Relaxed structures from a DFT study of interstitial F in amorphous In-Ga-Zn oxide (In:Ga:Zn = 2:2:1)

They can include metastable forms and reference structures, such as a clean host or a free molecule. Learned potentials proposed many of the starting structures, and made any amorphous part.

A periodic cell (FGa28In28O98Zn14, charge -1), relaxed in r2SCAN:
169
Lattice="12.9777 0 0 0 12.9777 0 0 0 12.9777" pbc="T T T"
O 1.286 6.478 0.017
O 5.153 5.734 0.087
O 7.721 7.731 0.099
Ga 9.192 10.701 0.128
Ga 6.178 11.233 0.16
O 5.999 0.06 0.417
Zn 4.886 3.736 0.439
Zn 2.151 2.317 0.539
In 3.308 6.747 0.63
In 12.839 10.271 0.561
O 9.495 3.736 0.678
In 10.985 5.15 0.678
Ga 9.497 7.754 0.762
O 1.93 10.062 0.917
O 3.079 0.699 1.017
O 4.726 10.365 1.049
O 9.119 0.78 1.153
O 7.682 10.962 1.185
O 12.733 12.359 1.164
O 9.847 9.466 1.379
In 6.476 6.693 1.476
Ga 0.454 7.032 1.627
O 12.321 8.483 1.603
O 12.56 5.46 2.022
O 9.876 6.421 1.974
O 4.691 7.613 2.095
In 7.332 0.108 2.172
O 1.675 3.125 2.247
F 3.474 5.209 2.178
O 4.763 3.03 2.258
In 9.615 2.467 2.363
O 7.098 4.925 2.397
O 2.032 7.385 2.412
O 11.695 2.671 2.542
Zn 3.857 0.27 2.646
Ga 4.842 9.363 2.629
Ga 2.087 10.444 2.749
Ga 0.106 3.887 2.78
Zn 8.195 9.743 2.911
O 7.614 2.068 3.025
O 7.571 7.606 3.028
Ga 12.624 12.301 3.04
Ga 6.353 3.417 3.061
O 0.285 10.525 3.063
Ga 3.212 3.308 3.274
In 11.375 9.377 3.354
O 5.604 12.959 3.372
In 8.708 5.797 3.542
O 11.009 11.579 3.532
O 2.618 12.01 3.584
O 3.35 9.496 3.715
O 6.237 9.752 3.689
O 8.164 11.808 3.75
In 3.26 6.605 3.879
O 9.412 3.894 4.13
O 0.153 0.634 4.181
O 3.432 1.686 4.229
O 9.546 9.177 4.242
O 9.921 1.194 4.421
O 12.964 3.992 4.611
O 2.917 4.528 4.629
Ga 9.71 12.33 4.602
In 11.776 2.123 4.675
Zn 6.557 11.399 4.803
O 6.133 3.333 4.923
Zn 1.845 0.919 5.039
O 5.044 6.645 5.008
In 6.751 7.952 5.01
O 12.27 8.194 4.959
In 5.289 1.164 5.151
In 8.312 2.443 5.253
In 3.426 11.041 5.359
O 8.109 6.358 5.457
O 2.358 7.23 5.656
O 7.252 0.812 5.896
Zn 5.36 4.893 5.895
Ga 0.933 8.309 5.866
Zn 9.203 9.884 6.001
O 5.172 12.078 5.964
O 7.257 9.716 6.125
O 1.49 10.022 6.179
Ga 12.337 4.572 6.264
O 9.753 11.705 6.341
Ga 2.353 3.978 6.368
O 2.266 12.554 6.419
O 10.933 5.757 6.53
Ga 11.41 7.541 6.508
O 11.65 2.9 6.606
O 1.723 2.242 6.681
Zn 3.979 7.487 6.732
O 4.145 9.559 6.702
In 8.818 5.147 6.932
O 12.034 12.898 7.055
O 8.814 3.14 7.187
O 3.921 4.432 7.19
O 0.927 4.955 7.166
O 10.087 8.589 7.179
In 0.55 11.59 7.179
O 4.86 1.545 7.303
O 5.83 7.618 7.421
O 0.045 7.707 7.432
O 6.538 4.824 7.616
In 6.604 0.34 7.815
In 6.008 9.728 7.813
In 2.98 0.9 7.973
Ga 10.353 12.583 7.962
In 12.596 1.788 8.065
In 2.781 9.757 8.282
O 8.566 0.001 8.55
In 5.247 3.31 8.479
Ga 6.489 6.397 8.578
O 8.393 6.438 8.574
In 1.169 6.41 8.692
O 2.896 7.604 8.658
Ga 9.177 8.167 8.673
O 0.953 10.499 8.945
O 6.301 11.567 8.927
O 1.132 0.563 9.042
O 10.786 1.19 8.978
O 3.384 11.947 8.956
In 8.99 2.253 9.135
O 7.798 9.281 9.148
O 6.798 2.005 9.299
O 10.473 11.202 9.355
O 4.546 9.615 9.483
O 3.204 2.508 9.566
O 12.927 3.053 9.728
In 8.308 11.32 9.919
O 10.159 3.906 10.006
O 10.169 7.495 10.021
O 4.971 4.619 10.108
Zn 4.113 7.854 10.242
Ga 4.801 11.409 10.188
O 1.972 5.201 10.346
Zn 9.446 5.672 10.289
O 6.038 7.149 10.277
In 1.687 11.932 10.301
Zn 1.465 2.08 10.376
O 12.89 6.797 10.417
Ga 3.345 4.011 10.676
O 4.931 0.208 10.886
Ga 11.546 3.082 10.926
Ga 11.354 11.079 10.931
Ga 11.551 7.812 11.149
In 7.202 8.657 11.245
In 6.667 1.187 11.423
O 8.698 2.084 11.374
Zn 6.12 5.456 11.403
O 8.011 5.182 11.483
O 8.907 9.851 11.502
O 6.026 10.418 11.52
O 12.945 11.93 11.462
Ga 0.633 5.524 11.573
O 3.248 11.28 11.592
O 8.113 12.57 11.583
O 11.996 9.505 11.705
O 11.266 1.511 12.027
O 1.153 1.412 12.128
O 12.273 4.363 12.141
O 3.607 8.212 12.098
Ga 9.567 0.637 12.335
Ga 8.207 3.6 12.361
Zn 4.036 0.194 12.546
O 3.205 3.612 12.455
O 10.508 11.853 12.457
Ga 12.674 0.438 12.607
O 6.476 2.97 12.597
O 10.723 6.947 12.555
Ga 3.393 9.895 12.772

A periodic cell (FGa28In28O98Zn14, charge -1), relaxed in HSE06:
169
Lattice="12.9777 0 0 0 12.9777 0 0 0 12.9777" pbc="T T T"
O 1.301 6.473 0.032
O 5.146 5.74 0.09
O 7.713 7.724 0.097
Ga 9.196 10.692 0.121
Ga 6.189 11.236 0.153
O 6.012 0.056 0.417
Zn 4.884 3.733 0.436
Zn 2.15 2.317 0.542
In 3.316 6.761 0.645
In 12.846 10.253 0.577
O 9.502 3.741 0.668
In 10.979 5.161 0.671
Ga 9.483 7.749 0.768
O 1.931 10.077 0.924
O 3.098 0.713 1.019
O 4.73 10.374 1.04
O 9.114 0.799 1.146
O 12.717 12.336 1.149
O 7.693 10.974 1.172
O 9.842 9.458 1.366
In 6.471 6.692 1.474
Ga 0.463 7.024 1.638
O 12.342 8.489 1.637
O 12.557 5.455 2.005
O 9.86 6.407 1.966
O 4.704 7.629 2.078
In 7.339 0.121 2.162
F 3.493 5.223 2.193
O 4.763 3.044 2.264
O 1.673 3.142 2.254
In 9.611 2.479 2.354
O 7.084 4.928 2.393
O 2.041 7.364 2.425
O 11.683 2.674 2.552
Ga 4.847 9.372 2.619
Zn 3.862 0.284 2.657
Ga 0.096 3.889 2.782
Ga 2.092 10.468 2.753
Zn 8.214 9.76 2.905
O 7.62 2.074 3.013
O 7.571 7.591 3.024
Ga 12.62 12.307 3.031
Ga 6.356 3.414 3.061
O 0.292 10.539 3.07
Ga 3.212 3.31 3.278
O 5.623 0.007 3.368
In 11.397 9.386 3.38
In 8.694 5.783 3.528
O 11.018 11.581 3.538
O 2.623 12.022 3.596
O 3.363 9.527 3.704
O 6.252 9.75 3.666
O 8.17 11.826 3.738
In 3.252 6.587 3.897
O 9.389 3.888 4.112
O 0.149 0.643 4.169
O 3.444 1.692 4.233
O 9.563 9.191 4.229
O 9.924 1.196 4.44
O 12.932 4.002 4.606
O 2.909 4.527 4.633
Ga 9.713 12.331 4.598
In 11.774 2.124 4.669
Zn 6.537 11.413 4.754
O 6.143 3.334 4.918
Zn 1.848 0.917 5.04
O 5.044 6.658 5.008
In 6.757 7.945 4.982
O 12.271 8.197 4.978
In 5.289 1.166 5.158
In 8.314 2.443 5.251
O 8.104 6.344 5.441
In 3.418 11.046 5.367
O 2.36 7.247 5.652
O 7.239 0.839 5.912
Zn 5.382 4.899 5.899
Ga 0.932 8.312 5.881
O 5.163 12.081 5.927
Zn 9.193 9.866 5.999
O 7.248 9.67 6.122
O 1.484 10.023 6.176
Ga 12.352 4.555 6.28
O 9.748 11.692 6.329
Ga 2.369 3.974 6.379
O 2.263 12.55 6.428
O 10.946 5.743 6.54
Ga 11.415 7.527 6.519
O 11.698 2.872 6.606
O 1.76 2.24 6.668
Zn 3.975 7.505 6.733
O 4.14 9.578 6.717
In 8.819 5.161 6.926
O 12.034 12.853 7.094
O 8.827 3.162 7.172
O 3.944 4.418 7.184
O 0.942 4.957 7.172
O 10.087 8.569 7.182
In 0.566 11.581 7.185
O 4.863 1.532 7.321
O 0.049 7.693 7.437
O 5.803 7.615 7.454
O 6.545 4.828 7.631
In 6.606 0.338 7.819
In 6.012 9.713 7.812
In 2.975 0.907 7.972
Ga 10.333 12.55 7.959
In 12.561 1.746 8.089
In 2.796 9.759 8.296
In 5.256 3.308 8.475
O 8.548 12.943 8.542
Ga 6.493 6.401 8.586
O 8.398 6.442 8.568
In 1.171 6.413 8.704
O 2.88 7.615 8.675
Ga 9.183 8.168 8.684
O 0.977 10.496 8.94
O 6.292 11.556 8.906
O 1.135 0.56 9.038
O 10.742 1.172 8.95
O 3.381 11.958 8.964
In 8.986 2.26 9.119
O 7.8 9.275 9.155
O 6.813 2.006 9.284
O 10.458 11.19 9.367
O 4.545 9.623 9.487
O 3.191 2.505 9.568
O 12.898 3.015 9.729
In 8.297 11.316 9.921
O 10.151 3.893 10.006
O 10.18 7.487 10.023
O 4.968 4.603 10.104
Ga 4.803 11.417 10.179
O 1.955 5.185 10.345
Zn 9.437 5.663 10.28
O 6.043 7.149 10.287
Zn 4.115 7.867 10.254
In 1.687 11.928 10.291
Zn 1.452 2.071 10.38
O 12.907 6.821 10.434
Ga 3.342 4.006 10.669
O 4.954 0.2 10.892
Ga 11.536 3.086 10.937
Ga 11.35 11.083 10.935
Ga 11.552 7.819 11.157
In 7.193 8.661 11.251
In 6.674 1.19 11.415
O 8.694 2.083 11.367
Zn 6.114 5.449 11.404
O 12.936 11.946 11.426
O 8.008 5.173 11.481
O 8.888 9.852 11.5
O 6.025 10.414 11.521
Ga 0.637 5.538 11.582
O 3.238 11.289 11.592
O 8.108 12.579 11.566
O 11.995 9.514 11.723
O 11.258 1.507 12.023
O 1.133 1.419 12.141
O 12.259 4.387 12.127
O 3.588 8.223 12.111
Ga 9.559 0.638 12.33
O 3.211 3.596 12.441
Ga 8.21 3.595 12.354
O 10.493 11.856 12.446
Zn 4.05 0.18 12.553
Ga 12.665 0.428 12.595
O 6.478 2.968 12.581
O 10.729 6.963 12.57
Ga 3.392 9.909 12.774
